Relaxed crystal structures

TiMnCo (Imma), relaxed in PBE:
{"group": "Imma", "cell": {"a": 4.83, "b": 4.601, "c": 6.801}, "sites": [["Ti", "4e", 0, 0.25, 0.6273], ["Mn", "4a", 0, 0, 0], ["Co", "4c", 0.25, 0.25, 0.25]]}

TiMnCo (Imma), relaxed in r2SCAN:
{"group": "Imma", "cell": {"a": 4.806, "b": 5.088, "c": 6.641}, "sites": [["Ti", "4e", 0, 0.25, 0.6166], ["Mn", "4a", 0, 0, 0], ["Co", "4c", 0.25, 0.25, 0.25]]}
